Relaxed structures: amorphous SiO2/HfO2 with an oxide layer of 75% Sc and 25% Te

Each slab has the added oxide between SiO2 below and HfO2 above. Learned potentials melted, quenched and relaxed it. DFT then relaxed only its middle, for up to 12 steps.

A slab (Hf24O109Sc6Si24Te2), relaxed in r2SCAN:
165
Lattice="10.5 0 0 0 10.5 0 0 0 29" pbc="T T F"
O 6.88 1.986 5.303
O 9.453 3.037 5.293
O 0.9 5.006 5.396
O 8.8 5.603 5.517
O 7.811 8.13 5.538
O 8.746 0.333 5.676
O 3.539 5.602 5.694
O 6.226 5.941 5.796
Si 8.409 1.913 5.879
Si 9.922 4.499 5.913
O 1.839 7.519 5.907
O 4.389 0.881 5.955
O 4.967 3.49 6.002
Si 7.684 6.596 6.139
Si 5.539 1.998 6.226
Si 2.026 5.938 6.16
O 10.185 8.838 6.225
O 2.057 10.131 6.207
Si 4.941 5.082 6.312
Si 8.664 9.329 6.286
Si 1.22 8.806 6.649
Si 3.386 0.126 6.997
O 8.416 2.32 7.45
O 10.035 4.465 7.542
O 3.985 9.291 7.683
O 5.978 1.661 7.771
O 1.813 5.718 7.761
O 7.998 6.759 7.754
O 8.048 9.364 7.806
O 4.933 5.23 7.916
O 3.024 1.074 8.24
O 1.68 3.224 8.339
O 1.264 8.725 8.271
Si 0.859 4.606 8.456
O 5.887 7.891 8.465
Si 7.259 2.281 8.565
Si 7.469 8.053 8.606
Si 4.512 8.521 8.984
O 6.738 3.694 9.125
Si 2.793 2.32 9.192
Si 5.256 4.33 9.194
O 4.086 3.263 9.437
O 10.097 10.294 9.606
O 3.738 7.326 9.738
Si 0.635 9.03 9.718
O 7.925 1.419 9.771
O 0.494 5.056 9.928
O 4.395 9.762 10.105
O 10.379 7.691 10.197
O 7.489 8.292 10.238
O 5.33 5.371 10.429
Si 9.137 0.681 10.564
O 2.661 1.466 10.596
O 1.826 9.442 10.72
O 8.642 5.78 10.762
Si 10.176 6.175 10.786
Si 4.166 6.408 11.004
Si 3.133 10.393 10.967
O 2.82 5.67 11.45
O 10.022 1.683 11.517
O 8.466 10.206 11.678
Sc 7.046 5.978 11.803
Si 7.423 8.96 11.757
O 5.068 6.95 12.226
O 0.355 6.128 12.258
O 6.82 4.198 12.482
O 3.423 10.332 12.547
O 7.958 7.743 12.726
O 6.2 9.487 12.67
Si 1.878 6.037 12.766
O 2.463 7.433 13.361
Te 9.84 1.353 13.463
O 5.053 2.347 13.462
O 0.357 10.317 13.527
Te 2.636 2.666 13.69
Si 6.001 3.64 13.732
O 2.29 4.821 13.769
Sc 4.945 0.263 14.039
O 0.654 2.612 13.995
Sc 2.111 9.385 14.093
Sc 4.427 6.968 14.298
O 5.269 4.903 14.499
Sc 7.351 8.714 14.499
O 6.84 0.139 14.817
O 2.767 0.891 14.759
O 7.143 3.326 14.904
O 4.072 8.994 15.011
O 0.38 5.954 15.111
O 6.356 7.135 15.108
O 3.05 3.257 15.414
O 1.442 8.586 15.906
O 8.956 8.972 15.901
O 9.015 1.189 16.011
Sc 1.968 5.097 15.953
O 3.463 6.539 15.988
O 5.034 1.332 16.064
Hf 6.989 1.719 16.146
Hf 6.653 5.299 16.102
Hf 10.351 7.311 16.339
O 8.424 5.991 16.678
Hf 3.21 1.606 16.784
Si 8.957 10.313 16.872
Hf 3.312 8.418 16.959
O 6.627 3.406 17.418
O 1.949 3.161 17.511
O 1.188 6.293 17.491
O 2.394 10.371 17.635
O 7.467 10.498 17.586
O 6.037 6.183 17.761
O 4.864 9.525 17.863
O 10.04 10.337 18.047
O 9.583 7.688 18.362
O 4.195 2.147 18.571
Hf 8.043 6.441 18.685
O 3.577 7.379 18.66
Hf 6.197 9.987 19.102
Hf 1.087 10.217 19.174
Hf 5.861 3.184 19.271
Hf 2.562 3.255 19.332
O 4.239 4.524 19.437
O 9.423 5.35 19.421
Hf 0.527 6.509 19.371
Hf 4.965 6.362 19.473
O 6.802 8.125 19.689
O 6.652 1.395 19.806
O 1.416 8.392 19.837
O 1.741 1.455 19.877
O 1.694 4.944 19.905
O 6.775 5 19.861
O 0.318 3.132 21.49
O 5.569 3.137 21.498
O 0.316 6.635 21.49
O 5.569 6.637 21.497
O 0.319 10.137 21.494
O 5.57 10.139 21.498
O 2.849 3.138 21.686
O 8.097 3.139 21.692
O 2.848 6.636 21.69
O 8.098 6.64 21.697
O 2.849 10.136 21.689
O 8.099 10.141 21.692
Hf 1.734 1.386 21.971
Hf 6.983 1.389 21.981
Hf 1.736 4.885 21.972
Hf 6.986 4.889 21.982
Hf 1.736 8.386 21.974
Hf 6.987 8.39 21.98
Hf 4.319 3.136 23.081
Hf 9.573 3.136 23.079
Hf 4.322 6.635 23.082
Hf 9.576 6.637 23.082
Hf 4.321 10.136 23.081
Hf 9.573 10.139 23.081
O 0.371 4.884 23.447
O 0.372 8.382 23.45
O 0.371 1.387 23.45
O 3.176 1.389 23.497
O 5.619 1.386 23.458
O 8.428 1.39 23.506
O 3.177 4.886 23.503
O 5.62 4.888 23.457
O 8.43 4.887 23.508
O 3.177 8.387 23.504
O 5.62 8.386 23.454
O 8.43 8.393 23.508

A slab (Hf24O109Sc6Si24Te2), relaxed in r2SCAN:
165
Lattice="10.5 0 0 0 10.5 0 0 0 30" pbc="T T F"
O 8.882 0.385 5.452
O 0.942 1.291 5.546
O 3.593 0.827 5.68
O 0.524 9.231 5.675
O 6.196 0.616 5.765
O 0.556 6.672 5.907
Si 10.387 0.167 6.032
O 7.774 2.646 6.245
O 2.601 3.229 6.188
Si 7.65 1.052 6.298
Si 2.325 1.642 6.289
O 9.667 4.363 6.404
O 2.803 8.039 6.412
Si 1.197 8.036 6.528
O 5.389 7.23 6.595
Si 4.857 0.524 6.663
O 7.023 5.058 6.668
Si 8.195 3.984 7.025
O 4.294 5.002 6.999
Si 0.125 5.529 6.973
Si 5.708 5.776 7.256
Si 4.173 8.086 7.272
Si 2.924 4.26 7.403
O 4.696 9.592 7.364
O 10.269 0.291 7.643
O 1.544 5.079 7.633
O 7.701 0.554 7.85
O 2.305 1.253 7.892
O 4.858 1.587 7.921
O 9.619 6.216 8.067
O 0.794 8.129 8.125
O 8.791 8.791 8.547
O 8.339 3.732 8.621
Si 8.999 10.402 8.553
Si 3.509 1.893 8.799
O 3.242 3.494 8.808
O 5.988 5.991 8.844
O 3.883 7.493 8.766
Si 9.894 7.629 8.803
Si 4.858 6.656 9.804
O 8.882 0.499 10.054
Si 8.775 4.034 10.132
O 3.754 1.302 10.278
O 10.395 4.001 10.377
O 10.046 7.362 10.38
O 3.941 5.557 10.497
O 8.29 5.468 10.733
O 5.642 7.552 10.919
O 6.317 1.091 11.038
O 8.072 2.901 10.995
Si 7.927 1.302 11.133
Te 1.9 8.649 11.31
Si 4.834 1.7 11.483
O 4.687 3.333 11.491
Si 9.243 6.535 11.53
Si 3.674 4.576 11.745
Si 0.485 4.181 11.901
O 2.1 4.166 11.883
O 2.456 7.027 12.138
O 3.246 9.672 12.132
O 10.355 5.664 12.403
O 8.193 7.476 12.351
O 8.628 0.943 12.548
O 0.489 8.677 12.575
Te 6.307 7.061 12.674
O 10.36 3.016 12.811
O 4.559 1.251 12.979
O 4.211 5.29 13.107
Si 9.809 1.615 13.454
O 5.756 8.567 13.459
O 0.611 0.684 13.644
Sc 1.389 7.416 13.891
Sc 4.172 9.951 13.952
Si 4.058 5.294 14.747
O 2.122 9.098 14.746
Si 1.484 0.109 14.922
O 9.071 1.833 14.887
O 2.869 0.921 14.983
O 3.072 6.55 15.124
O 5.521 0.321 15.226
Sc 4.471 2.108 15.2
O 3.376 3.908 15.166
O 5.596 5.379 15.298
O 6.451 2.834 15.428
O 8.188 4.986 15.363
O 0.101 7.125 15.397
Hf 7.373 0.723 15.83
O 0.623 3.852 15.762
O 8.276 9.537 15.833
Si 6.792 4.364 15.902
O 0.471 0.255 16.179
Hf 9.889 5.443 16.346
Hf 10.254 2.25 16.643
Sc 9.869 8.708 16.649
Sc 2.497 3.906 17.139
Hf 2.697 7.249 17.113
O 4.063 2.479 17.188
O 4.098 8.584 17.238
O 8.529 1.381 17.389
O 6.734 4.35 17.544
O 9.357 3.888 17.601
O 3.768 5.577 17.572
O 9.029 6.915 17.555
O 1.194 5.655 17.694
O 1.216 8.546 17.652
O 6.296 0.362 17.895
O 1.29 2.388 17.925
Sc 5.468 5.531 18.62
O 6.242 7.454 18.561
Hf 5.225 9.26 18.658
O 9.411 9.322 18.744
Hf 5.048 1.983 18.789
Hf 8.236 0.465 19.196
O 3.992 0.356 19.348
Hf 8.384 3.763 19.334
Hf 8.235 7.529 19.299
O 4.952 3.827 19.515
O 2.607 7.415 19.548
O 9.472 1.975 19.649
Hf 0.997 8.901 19.589
O 6.967 2.153 19.721
O 2.392 3.928 19.697
Hf 1.161 5.667 19.74
O 7.088 9.327 19.839
O 1.05 0.332 19.907
Hf 0.933 2.318 19.897
O 7.442 5.575 19.854
O 10.298 4.265 20.023
O 10.363 7.231 20.017
O 4.747 5.798 20.842
O 4.739 9.037 20.828
O 4.673 2.064 21.058
Hf 3.759 3.931 21.303
O 8.156 0.423 21.426
O 8.086 7.488 21.438
Hf 3.724 0.339 21.525
O 2.266 2.097 21.535
O 8.101 3.768 21.475
Hf 3.67 7.394 21.535
O 2.267 9.102 21.528
O 2.276 5.709 21.553
Hf 6.648 2.144 21.824
Hf 6.647 5.647 21.824
Hf 6.648 9.145 21.827
O 5.758 0.395 22.449
O 5.759 3.895 22.442
O 10.233 2.135 22.48
O 10.232 5.641 22.483
O 5.757 7.395 22.451
O 10.232 9.139 22.492
Hf 9.17 0.393 23.197
Hf 9.171 3.893 23.184
Hf 9.17 7.393 23.192
O 2.81 0.391 23.37
Hf 1.484 2.14 23.417
O 2.812 3.895 23.369
Hf 1.485 5.642 23.419
O 2.814 7.393 23.38
Hf 1.485 9.139 23.422
O 7.956 2.143 23.543
O 7.954 5.637 23.539
O 7.953 9.139 23.55
O 0.444 0.393 24.266
O 0.445 3.888 24.257
O 0.443 7.387 24.264

A slab (Hf24O109Sc6Si24Te2), relaxed in r2SCAN:
165
Lattice="10.5 0 0 0 10.5 0 0 0 29" pbc="T T F"
O 8.595 2.858 5.211
O 0.786 3.398 5.387
O 10.207 0.818 5.475
O 5.875 2.416 5.532
O 2.65 5.409 5.549
O 3.262 2.797 5.686
Si 10.053 2.413 5.813
O 3.583 8.041 5.759
O 1.741 9.798 5.751
O 4.184 0.282 5.971
Si 7.246 3.088 6.112
Si 2.167 3.931 6.09
Si 4.482 1.883 6.216
O 9.866 8.601 6.169
O 5.073 6.066 6.323
Si 3.209 9.513 6.347
Si 0.245 10.005 6.285
O 7.181 4.684 6.394
Si 3.532 6.531 6.363
O 7.477 7.368 6.361
Si 6.567 6.095 6.898
Si 8.673 8.107 7.193
O 10.048 2.59 7.423
O 7.49 2.323 7.521
O 2.063 4.099 7.725
O 4.572 2.184 7.805
O 2.935 6.519 7.884
O 3.147 9.309 7.949
O 0.291 10.341 7.875
O 8.343 9.506 7.988
Si 8.811 2.454 8.443
O 6.499 6.269 8.519
O 8.938 7.068 8.462
Si 2.335 5.307 8.795
Si 9.527 10.202 8.885
Si 4.664 1.41 9.29
O 5.924 0.315 9.394
O 9.004 1.148 9.366
O 8.802 3.757 9.417
Si 7.656 6.879 9.482
Si 3.257 9.424 9.541
O 3.308 0.552 9.665
O 1.115 5.973 9.651
O 3.502 4.821 9.766
O 7.08 8.263 10.114
O 2.084 8.453 10.075
O 9.82 9.325 10.155
O 4.581 8.874 10.343
Si 6.076 9.532 10.421
O 4.821 2.429 10.536
O 8.012 5.909 10.768
Si 1.485 7.12 10.763
Si 8.559 4.292 10.927
Si 3.675 5.139 11.332
O 7.263 3.54 11.523
O 5.117 5.645 11.742
O 2.614 6.375 11.684
O 0.268 7.627 11.711
Si 10.366 9.245 11.661
O 1.134 10.137 11.947
O 6.621 10.052 11.874
O 9.706 4.189 12.02
Si 4.262 2.488 12.083
O 3.258 3.794 12.134
O 3.569 1.144 12.561
O 9.205 9.746 12.66
Sc 6.627 6.334 12.75
Si 6.962 3.294 13.113
Si 7.653 9.615 13.089
O 5.426 2.812 13.155
Sc 2.195 0.183 13.417
O 7.481 8.021 13.411
O 5.116 7.521 13.725
O 7.955 2.207 13.765
Sc 10.096 3.528 13.927
O 7.17 4.758 13.864
O 0.766 1.779 14.043
Te 3.43 6.796 14.083
O 2.619 8.514 14.076
O 0.604 5.249 14.333
O 7.279 10.258 14.549
Te 10.318 6.946 14.642
Sc 6.244 8.523 15.26
O 2.007 0.153 15.548
Si 0.803 1.291 15.605
O 8.87 6.369 15.605
O 9.114 3.275 15.744
Hf 7.822 1.63 15.841
O 9.954 0.447 16.022
O 6.223 6.644 16.022
O 3.541 6.905 15.965
O 0.919 7.557 16.025
O 4.667 9.412 16.096
Sc 7.654 4.918 16.259
Hf 2.516 8.795 16.324
O 6.518 3.135 16.404
O 1.097 2.53 16.569
O 6.631 0.549 17.181
Hf 5.013 6.671 17.588
O 8.844 8.784 17.815
O 8.847 1.607 17.889
O 9.055 4.685 17.9
O 3.88 4.948 17.876
O 4.074 1.498 18.014
Sc 5.183 3.332 18.008
O 3.655 8.343 17.995
O 1.356 9.28 18.036
Hf 10.083 10.274 18.026
Hf 10.314 3.098 18.075
Hf 5.125 10.158 18.073
O 6.448 5.284 18.165
O 6.138 8.208 18.352
O 0.776 1.21 18.948
O 1.422 3.618 19.116
O 6.578 3.058 19.427
O 1.411 6.634 19.366
Hf 7.782 8.545 19.428
Hf 2.652 1.647 19.48
Hf 7.893 4.844 19.491
Hf 2.677 5.1 19.512
Hf 7.66 1.43 19.554
Hf 2.433 8.282 19.562
O 6.455 10.332 19.705
O 9.107 10.246 19.921
O 3.525 10.258 19.91
O 9.133 3.167 19.996
O 3.832 3.279 20.003
O 8.55 6.732 19.958
O 3.934 6.783 19.991
O 2.628 1.496 21.633
O 7.878 1.501 21.627
O 2.624 4.999 21.63
O 7.873 5.001 21.628
O 2.626 8.499 21.633
O 7.876 8.493 21.63
O 5.155 1.496 21.819
O 10.403 1.494 21.829
O 5.151 4.996 21.821
O 10.402 4.996 21.833
O 5.153 8.496 21.821
O 10.403 8.489 21.831
Hf 4.037 3.245 22.111
Hf 9.289 3.245 22.114
Hf 4.037 6.746 22.11
Hf 9.287 6.743 22.12
Hf 4.037 10.246 22.115
Hf 9.29 10.243 22.114
Hf 1.375 1.493 23.218
Hf 6.625 1.496 23.21
Hf 1.375 4.993 23.219
Hf 6.622 4.995 23.212
Hf 1.375 8.492 23.22
Hf 6.622 8.494 23.212
O 0.226 3.244 23.645
O 2.668 3.245 23.584
O 5.474 3.245 23.637
O 7.916 3.248 23.583
O 2.671 6.746 23.587
O 5.475 6.746 23.636
O 7.916 6.744 23.592
O 0.226 10.242 23.643
O 2.668 10.248 23.59
O 5.476 10.246 23.638
O 7.916 10.248 23.581
O 0.228 6.743 23.651

A slab (Hf24O109Sc6Si24Te2), relaxed in r2SCAN:
165
Lattice="10.5 0 0 0 10.5 0 0 0 29" pbc="T T F"
O 8.186 3.61 5.248
O 2.804 2.815 5.266
O 5.684 2.677 5.414
O 4.209 0.537 5.477
O 9.304 6.249 5.504
O 7.726 0.898 5.631
O 0.268 4.088 5.587
O 0.856 7.983 5.689
Si 4.201 2.12 5.839
Si 7.235 2.443 5.922
Si 9.264 4.665 5.921
O 8.827 8.846 5.93
O 6.186 9.282 5.91
O 3.549 8.567 5.997
Si 1.425 3.113 6.158
Si 9.853 7.605 6.24
Si 4.667 9.713 6.298
Si 7.643 9.903 6.323
O 0.707 1.694 6.552
Si 2.077 8.446 6.673
O 1.689 9.894 7.277
O 4.124 2.274 7.445
O 7.365 2.613 7.544
O 1.978 3.761 7.543
O 8.797 4.752 7.475
Si 0.971 0.713 7.835
O 2.145 7.383 7.905
O 10.065 7.369 7.867
O 4.688 10.034 7.886
O 7.71 10.076 7.934
Si 2.926 2.761 8.412
Si 7.881 3.848 8.462
O 10.11 0.345 8.597
O 1.993 1.491 8.842
Si 0.854 7.152 8.87
O 6.664 4.658 9.147
Si 8.705 10.294 9.207
Si 4.627 10.004 9.478
O 9.067 3.586 9.592
O 0.531 5.685 9.55
O 3.518 3.349 9.795
O 3.548 8.839 9.793
O 0.836 8.349 9.964
O 8.86 8.889 10.026
O 4.225 0.904 10.103
O 6.234 7.106 10.203
Si 9.778 4.921 10.26
O 5.995 9.612 10.28
Si 6.953 5.697 10.376
O 8.546 5.964 10.393
O 8.382 0.826 10.469
Si 4.016 2.263 10.935
Si 10.127 8.63 11.033
Si 3.131 8.302 11.247
Si 6.09 8.322 11.251
O 5.506 2.669 11.447
O 2.466 6.859 11.358
O 10.241 4.491 11.766
O 6.404 5.094 11.768
O 10.371 10.103 11.753
Si 9.133 0.678 11.917
O 4.64 8.097 12.03
O 2.941 2.128 12.113
O 10.098 7.524 12.156
O 2.587 9.516 12.184
O 10.108 1.921 12.378
O 7.977 3.146 12.428
Si 6.431 3.592 12.376
O 7.194 8.413 12.427
Si 9.545 3.421 12.816
Sc 1.192 6.563 12.807
Sc 1.705 0.881 13.05
O 8.195 0.202 13.156
Si 7.136 9.54 13.645
O 5.632 10.083 13.644
Te 3.71 4.568 13.713
O 1.775 4.875 13.73
O 5.819 3.609 13.872
Hf 3.884 9.114 13.893
O 2.357 7.648 14.043
O 9.796 3.845 14.311
O 3.066 0.231 14.461
O 1.209 1.77 14.724
O 4.089 5.905 14.925
O 3.286 3.388 15.084
O 7.376 8.939 15.153
Sc 1.074 3.63 15.329
Te 6.899 3.055 15.635
O 4.354 8.494 15.802
Sc 3.161 1.583 15.945
O 5.473 1.821 16.013
Hf 2.567 6.985 15.964
O 6.35 4.712 16.248
O 1.103 8.322 16.28
O 1.248 5.468 16.423
Hf 6.109 8.745 16.693
O 1.833 2.62 17.238
O 3.873 0.455 17.608
O 7.311 2.63 17.55
O 3.731 6.563 17.618
O 9.287 6.843 17.737
O 9.373 10.469 17.729
Hf 10.487 8.681 17.794
O 9.824 3.515 17.943
Sc 5.36 5.259 17.916
O 4.494 3.382 17.996
O 6.517 7.296 17.953
O 6.543 10.181 18.019
Hf 0.19 5.352 18.144
Sc 0.36 1.541 18.233
Hf 5.545 1.61 18.178
O 1.265 10.064 18.479
O 1.078 7.292 18.853
O 6.961 4.982 19.162
Hf 8.151 0.064 19.325
Hf 2.934 3.313 19.292
Hf 8.212 3.354 19.284
O 1.728 4.909 19.314
Hf 8.024 6.749 19.296
Hf 2.913 6.782 19.428
Hf 2.953 10.493 19.361
O 1.737 1.732 19.67
O 6.924 1.689 19.715
O 8.955 8.649 19.712
O 9.452 1.624 19.813
O 9.377 5.221 19.849
O 3.799 8.64 19.788
O 4.263 1.6 19.872
O 4.195 5.185 19.859
O 2.948 3.389 21.491
O 8.199 3.397 21.494
O 2.954 6.895 21.49
O 8.202 6.893 21.496
O 2.952 10.4 21.495
O 8.203 10.394 21.495
O 0.227 3.395 21.691
O 5.477 3.392 21.688
O 0.229 6.893 21.684
O 5.48 6.895 21.692
O 0.229 10.394 21.693
O 5.481 10.394 21.686
Hf 4.362 1.643 21.979
Hf 9.615 1.643 21.979
Hf 4.366 5.143 21.974
Hf 9.613 5.144 21.979
Hf 4.367 8.645 21.976
Hf 9.615 8.643 21.979
Hf 1.7 3.392 23.078
Hf 6.948 3.393 23.079
Hf 1.701 6.892 23.074
Hf 6.952 6.893 23.082
Hf 1.701 10.393 23.08
Hf 6.95 10.393 23.078
O 8.242 1.646 23.45
O 2.995 5.143 23.444
O 2.995 8.645 23.446
O 0.552 1.644 23.506
O 2.994 1.645 23.454
O 5.801 1.643 23.505
O 0.554 5.146 23.504
O 5.803 5.143 23.503
O 8.245 5.145 23.454
O 0.554 8.641 23.505
O 5.804 8.647 23.506
O 8.245 8.643 23.452

A slab (Hf24O109Sc6Si24Te2), relaxed in r2SCAN:
165
Lattice="10.5 0 0 0 10.5 0 0 0 29" pbc="T T F"
O 7.322 1.73 5.277
O 6.641 9.567 5.356
O 9.236 10.458 5.385
O 7.495 7.1 5.543
O 0.609 8.67 5.502
O 7.77 4.581 5.594
O 1.306 0.767 5.745
Si 7.697 0.242 5.829
O 10.034 6.24 5.808
O 4.83 7.526 5.944
O 2.22 6.694 6.002
Si 0.179 10.134 6.04
Si 6.352 8.117 6.088
O 3.028 2.708 6.215
Si 7.357 3.101 6.183
Si 8.454 5.959 6.185
O 4.219 4.967 6.305
Si 0.727 7.261 6.302
Si 3.73 6.478 6.569
O 5.844 3.1 6.801
Si 1.938 1.7 6.917
Si 4.263 3.494 6.971
O 8.655 2.882 7.112
O 7.672 0.173 7.463
O 0.671 2.4 7.718
O 6.643 8.289 7.671
O 0.143 10.117 7.67
O 8.443 6.073 7.818
O 0.541 7.594 7.903
O 2.887 0.908 8.004
O 3.634 6.554 8.166
Si 9.725 2.888 8.299
Si 7.491 9.409 8.472
O 3.903 3.24 8.564
Si 0.024 8.908 8.751
O 10.012 4.357 8.934
O 8.9 8.769 8.967
Si 3.438 1.807 9.228
Si 9.09 5.666 9.294
O 9.236 1.914 9.474
Si 3.909 7.149 9.628
O 4.293 8.727 9.685
O 6.674 9.886 9.757
O 4.559 0.915 9.971
O 2.187 2.109 10.167
O 5.119 6.227 10.184
O 10.267 6.429 10.219
O 0.703 9.176 10.184
O 7.766 5.606 10.291
Si 5.164 9.948 10.303
O 2.495 7.005 10.4
O 1.698 4.593 10.803
Si 1.247 6.117 10.883
Si 9.351 1.862 11.087
Si 6.371 5.908 11.14
Si 1.666 3.071 11.347
O 9.578 0.317 11.477
O 0.108 2.732 11.64
Si 0.316 9.788 11.664
O 8.042 2.417 11.787
O 5.28 9.767 11.891
O 6.49 7.234 12.094
O 6.066 4.697 12.181
O 1.58 0.007 12.33
O 1.123 6.515 12.496
O 2.569 2.783 12.619
O 10.094 8.701 12.671
Sc 7.688 3.851 12.989
O 8.874 5.303 13.354
O 3.331 5.368 13.39
Si 5.648 10.165 13.395
O 7.178 0.154 13.678
Hf 2.583 1.094 13.721
Sc 9.877 6.853 13.675
Si 6.498 7.452 13.689
Si 2.145 6.299 13.814
O 4.525 0.682 13.883
O 8.047 7.961 13.953
Sc 4.907 4.712 14.269
O 5.613 8.731 14.267
Te 8.901 9.686 14.325
O 2.631 7.664 14.481
O 6.453 3.239 14.575
O 6.096 6.236 14.621
O 0.932 5.744 14.835
O 1.925 10.319 15.101
O 2.232 2.39 15.241
O 10.088 8.281 15.387
Te 6.681 2.131 16.088
O 4.088 4.503 16.141
Hf 2.42 8.809 16.095
O 8.003 9.53 16.067
O 4.907 1.705 16.367
Hf 0.642 5.397 16.791
Sc 6.155 8.766 16.802
Hf 3.18 2.612 16.859
O 4.185 9.281 16.96
O 9.691 4.133 17.204
O 6.66 3.524 17.338
O 2.416 6.827 17.277
Hf 9.534 8.728 17.376
O 0.999 9.379 17.514
O 1.857 4.062 17.616
O 5.553 6.894 17.653
Hf 4.017 5.598 17.841
O 10.428 6.927 17.868
O 6.316 10.492 17.891
O 7.803 8.126 18.241
O 2.639 1.141 18.359
O 9.299 10.469 18.54
O 4.114 3.602 18.626
Sc 4.291 10.245 18.824
Hf 9.355 3.741 19.082
Hf 0.994 0.117 19.189
Hf 1.586 7.429 19.247
O 7.926 2.229 19.349
Hf 6.138 3.474 19.288
O 7.826 5.048 19.333
Hf 6.728 6.882 19.343
Hf 7.471 0.293 19.413
O 2.699 9.089 19.431
O 2.79 5.772 19.541
Sc 2.193 3.892 19.619
O 0.254 2.019 19.748
O 5.452 1.592 19.815
O 0.25 5.008 19.804
O 5.36 5.374 19.777
O 5.622 8.801 19.809
O 0.131 8.762 19.877
O 1.425 0.059 21.446
O 6.674 0.059 21.436
O 1.424 3.557 21.443
O 6.672 3.562 21.436
O 1.426 7.062 21.442
O 6.674 7.058 21.434
O 4.147 0.062 21.629
O 9.399 0.06 21.636
O 4.143 3.56 21.628
O 9.398 3.561 21.636
O 4.148 7.06 21.636
O 9.396 7.063 21.63
Hf 0.015 1.811 21.928
Hf 5.263 1.812 21.915
Hf 0.011 5.313 21.921
Hf 5.26 5.309 21.917
Hf 0.015 8.81 21.927
Hf 5.263 8.812 21.915
Hf 2.681 0.059 23.027
Hf 7.927 0.058 23.022
Hf 2.677 3.558 23.026
Hf 7.924 3.56 23.022
Hf 2.677 7.06 23.026
Hf 7.924 7.059 23.021
O 1.382 1.811 23.403
O 3.826 1.81 23.445
O 6.631 1.812 23.389
O 9.072 1.81 23.448
O 1.379 5.314 23.394
O 3.821 5.306 23.446
O 6.627 5.311 23.393
O 9.069 5.312 23.445
O 1.385 8.809 23.401
O 3.827 8.813 23.445
O 6.631 8.811 23.39
O 9.073 8.808 23.449
